Relaxed surfaces of Fe3Ge (Pm-3m)

Miller indices refer to the conventional cell with roughly a = 3.7 Å. A slab's termination, or an adsorbate's site, needn't be the most stable one. Unless it was free, the lattice is the bulk crystal's, which may come from another functional.

A (111) slab with N added as an adsorbate (12 Fe, 4 Ge and 1 N atoms, net moment 25.8 μB), relaxed in RPBE with the first 8 atoms held:
17
Lattice="5.1999 0 0 2.5999 4.5032 0 0 0 20.5085" pbc="T T F"
Ge 0 0 5.588
Fe 2.6 0.029 5.883
Fe 1.325 2.237 5.883
Fe 3.874 2.237 5.883
Fe 1.289 0.744 7.928
Fe 3.91 0.744 7.928
Fe 2.6 3.014 7.928
Ge 5.2 3.002 7.956
Ge 2.6 1.501 10.065
Fe 5.2 1.499 10.07
Fe 3.898 3.754 10.07
Fe 6.502 3.754 10.07
Ge 0 0 12.208
Fe 3.903 2.254 12.191
Fe 6.496 2.254 12.191
Fe 5.2 4.499 12.191
N 5.2 3.002 13.188

A (111) slab with N added as an adsorbate (12 Fe, 4 Ge and 1 N atoms, net moment 25.5 μB), relaxed in RPBE with the first 8 atoms held:
17
Lattice="5.1999 0 0 2.5999 4.5032 0 0 0 20.5085" pbc="T T F"
Ge 0 0 5.588
Fe 2.6 0.029 5.883
Fe 1.325 2.237 5.883
Fe 3.874 2.237 5.883
Fe 1.289 0.744 7.928
Fe 3.91 0.744 7.928
Fe 2.6 3.014 7.928
Ge 5.2 3.002 7.956
Ge 2.6 1.501 10.052
Fe 5.2 1.504 10.081
Fe 3.902 3.751 10.081
Fe 6.497 3.751 10.081
Ge 0 0 12.205
Fe 3.914 2.26 12.204
Fe 6.485 2.26 12.204
Fe 5.2 4.486 12.205
N 2.6 1.501 13.193

A (111) slab with O added as an adsorbate (12 Fe, 4 Ge and 1 O atoms, net moment 27.4 μB), relaxed in RPBE with the first 8 atoms held:
17
Lattice="5.1999 0 0 2.5999 4.5032 0 0 0 20.5085" pbc="T T F"
Ge 0 0 5.588
Fe 2.6 0.029 5.883
Fe 1.325 2.237 5.883
Fe 3.874 2.237 5.883
Fe 1.289 0.744 7.928
Fe 3.91 0.744 7.928
Fe 2.6 3.014 7.928
Ge 5.2 3.002 7.956
Ge 2.6 1.501 10.042
Fe 5.2 1.505 10.075
Fe 3.903 3.751 10.075
Fe 6.496 3.751 10.075
Ge 0 0 12.224
Fe 3.927 2.267 12.188
Fe 6.473 2.267 12.188
Fe 5.2 4.472 12.188
O 2.6 1.501 13.335

A (111) slab with O added as an adsorbate (12 Fe, 4 Ge and 1 O atoms, net moment 27.9 μB), relaxed in RPBE with the first 8 atoms held:
17
Lattice="5.1999 0 0 2.5999 4.5032 0 0 0 20.5085" pbc="T T F"
Ge 0 0 5.588
Fe 2.6 0.029 5.883
Fe 1.325 2.237 5.883
Fe 3.874 2.237 5.883
Fe 1.289 0.744 7.928
Fe 3.91 0.744 7.928
Fe 2.6 3.014 7.928
Ge 5.2 3.002 7.956
Ge 2.6 1.501 10.082
Fe 5.2 1.496 10.063
Fe 3.896 3.755 10.063
Fe 6.504 3.755 10.063
Ge 0 0 12.245
Fe 2.6 0.035 12.181
Fe 1.331 2.234 12.181
Fe 3.869 2.234 12.181
O 5.2 3.002 13.285

A (111) slab (12 Fe and 4 Ge atoms, net moment 27.7 μB), relaxed in RPBE with the first 8 atoms held:
16
Lattice="5.1999 0 0 2.5999 4.5032 0 0 0 20.5085" pbc="T T F"
Ge 0 0 5.588
Fe 2.6 0.029 5.883
Fe 1.325 2.237 5.883
Fe 3.874 2.237 5.883
Fe 1.289 0.744 7.928
Fe 3.91 0.744 7.928
Fe 2.6 3.014 7.928
Ge 5.2 3.002 7.956
Ge 2.6 1.501 10.047
Fe 5.2 1.49 10.077
Fe 3.89 3.758 10.077
Fe 6.51 3.758 10.077
Fe 3.925 2.266 12.119
Fe 6.475 2.266 12.119
Fe 5.2 4.475 12.119
Ge 0 0 12.403
